Relaxed structures: Ir(001) on LaScO3(010) (orthorhombic perovskite structure)

The metal film is strained to fit the substrate, and the learned potential PET-MAD placed it. DFT then relaxed the substrate's upper half and the film's two nearest planes, with the rest of the film rigid.

The substrate's slab alone (16 La, 48 O and 16 Sc atoms), relaxed in r2SCAN+rVV10:
80
Lattice="5.6646 5.7757 0 -5.6646 5.7757 0 0 0 34.8288" pbc="T T F"
Sc 2.74 2.979 5.5
Sc 2.74 8.755 5.5
O 1.393 1.767 5.837
O 1.393 7.543 5.837
O -3.883 4.508 5.894
O 1.782 4.508 5.894
O -2.118 2.675 7.278
O -2.118 8.45 7.278
La 0.179 3.242 7.424
La -2.969 6.034 7.429
La 2.696 6.034 7.429
La 0.179 9.017 7.424
O -0.705 5.476 7.501
O 4.959 5.476 7.501
O 1.191 1.709 8.992
O -4.006 4.567 9.017
O 1.659 4.567 9.017
O 1.191 7.485 8.992
Sc -0.055 5.791 9.402
Sc 5.61 5.791 9.402
Sc -2.798 2.889 9.463
Sc -2.798 8.665 9.463
O -1.174 4.072 9.923
O -1.674 6.984 9.883
O 3.99 6.984 9.883
O -1.174 9.847 9.923
O 2.289 3.058 11.447
O 2.289 8.834 11.447
La -0.055 2.636 11.471
La -2.785 5.53 11.47
La 2.88 5.53 11.47
O -5.114 5.961 11.461
O 0.55 5.961 11.461
La -0.055 8.411 11.471
O -1.158 4.068 13.063
O -1.675 6.956 13.063
O 3.99 6.956 13.063
O -1.158 9.844 13.063
Sc 0 0 13.481
Sc -2.832 2.888 13.481
Sc 2.832 2.888 13.481
Sc 0 5.776 13.481
O 1.16 1.708 13.91
O -3.996 4.593 13.887
O 1.673 4.592 13.886
O 1.157 7.481 13.894
O -2.283 2.715 15.479
La 0.054 3.135 15.504
O -0.564 5.601 15.504
O 5.133 5.596 15.524
La -2.9 6.029 15.501
La 2.769 6.025 15.481
O -2.268 8.486 15.507
La 0.066 8.911 15.489
O 1.181 7.422 17.044
O 1.171 1.694 17.137
O -3.994 4.608 17.082
O 1.639 4.579 17.059
Sc -5.648 5.763 17.515
Sc -0.028 5.802 17.491
Sc 2.796 8.649 17.526
Sc -2.809 8.643 17.558
O -1.171 4.087 17.935
O 4.051 6.985 17.887
O -1.713 6.9 17.977
O -1.124 9.852 17.98
La 0.035 2.696 19.425
La 2.87 5.558 19.391
O 2.181 8.842 19.429
O 2.248 3.236 19.481
La -2.74 5.333 19.594
O 0.591 5.973 19.637
La -0.121 8.402 19.68
O -5.157 6.028 19.811
O -0.909 3.984 21.084
O -1.557 6.716 21.134
Sc -0.101 5.617 21.473
O 3.618 5.938 21.467
O 0.045 9.5 21.644
Sc -0.216 11.318 21.642

The substrate's slab alone (16 La, 48 O and 16 Sc atoms), relaxed in r2SCAN+rVV10:
80
Lattice="5.6646 5.7757 0 -5.6646 5.7757 0 0 0 34.8288" pbc="T T F"
Sc 2.74 2.979 5.5
Sc 2.74 8.755 5.5
O 1.393 1.767 5.837
O 1.393 7.543 5.837
O -3.883 4.508 5.894
O 1.782 4.508 5.894
O -2.118 2.675 7.278
O -2.118 8.45 7.278
La 0.179 3.242 7.424
La -2.969 6.034 7.429
La 2.696 6.034 7.429
La 0.179 9.017 7.424
O -0.705 5.476 7.501
O 4.959 5.476 7.501
O 1.191 1.709 8.992
O -4.006 4.567 9.017
O 1.659 4.567 9.017
O 1.191 7.485 8.992
Sc -0.055 5.791 9.402
Sc 5.61 5.791 9.402
Sc -2.798 2.889 9.463
Sc -2.798 8.665 9.463
O -1.174 4.072 9.923
O -1.674 6.984 9.883
O 3.99 6.984 9.883
O -1.174 9.847 9.923
O 2.289 3.058 11.447
O 2.289 8.834 11.447
La -0.055 2.636 11.471
La -2.785 5.53 11.47
La 2.88 5.53 11.47
O -5.114 5.961 11.461
O 0.55 5.961 11.461
La -0.055 8.411 11.471
O -1.158 4.068 13.063
O -1.675 6.956 13.063
O 3.99 6.956 13.063
O -1.158 9.844 13.063
Sc 0 0 13.481
Sc -2.832 2.888 13.481
Sc 2.832 2.888 13.481
Sc 0 5.776 13.481
O 1.153 1.713 13.89
O -3.986 4.601 13.873
O 1.678 4.601 13.873
O 1.153 7.489 13.89
O -2.284 2.701 15.498
La 0.045 3.132 15.486
O -0.543 5.603 15.512
O 5.122 5.603 15.512
La -2.887 6.025 15.483
La 2.777 6.025 15.483
O -2.284 8.477 15.498
La 0.045 8.907 15.486
O -4.008 4.589 17.029
O 1.657 4.589 17.029
O 1.157 1.677 17.072
O 1.157 7.453 17.072
Sc -5.63 5.772 17.495
Sc 0.034 5.772 17.495
Sc 2.776 2.871 17.555
Sc 2.776 8.647 17.555
O -1.175 4.096 17.941
O -1.175 9.871 17.941
O -1.641 6.953 17.966
O 4.024 6.953 17.966
La -0.139 2.628 19.528
O 2.125 3.187 19.455
La -2.653 5.421 19.533
La 3.012 5.421 19.533
La -0.139 8.404 19.528
O 2.125 8.962 19.455
O -4.951 5.987 19.678
O 0.714 5.987 19.678
O -1.052 4.155 21.062
O -1.438 6.895 21.12
O 4.227 6.895 21.12
O -1.052 9.931 21.062
Sc -0.092 5.682 21.456
Sc 5.573 5.682 21.456

The strained film alone (36 Ir atoms), relaxed in r2SCAN+rVV10:
36
Lattice="5.6646 5.7757 0 -5.6646 5.7757 0 0 0 34.8288" pbc="T T F"
Ir -0.193 2.371 23.758
Ir -2.081 4.296 23.758
Ir 1.696 4.296 23.758
Ir -3.969 6.221 23.758
Ir -0.193 6.221 23.758
Ir 3.584 6.221 23.758
Ir -2.081 8.147 23.758
Ir 1.696 8.147 23.758
Ir -0.193 10.072 23.758
Ir -0.192 0.446 25.586
Ir -2.08 2.371 25.586
Ir 1.696 2.371 25.586
Ir -3.968 4.296 25.586
Ir -0.192 4.296 25.586
Ir 3.585 4.296 25.586
Ir -2.08 6.222 25.586
Ir 1.696 6.222 25.586
Ir -0.192 8.147 25.586
Ir -0.191 2.372 27.531
Ir -2.08 4.297 27.531
Ir 1.697 4.297 27.531
Ir -3.968 6.223 27.531
Ir -0.191 6.223 27.531
Ir 3.585 6.223 27.531
Ir -2.08 8.148 27.531
Ir 1.697 8.148 27.531
Ir -0.191 10.073 27.531
Ir -0.191 0.447 29.448
Ir -2.08 2.372 29.448
Ir 1.697 2.372 29.448
Ir -3.968 4.297 29.448
Ir -0.191 4.297 29.448
Ir 3.585 4.297 29.448
Ir -2.08 6.223 29.448
Ir 1.697 6.223 29.448
Ir -0.191 8.148 29.448
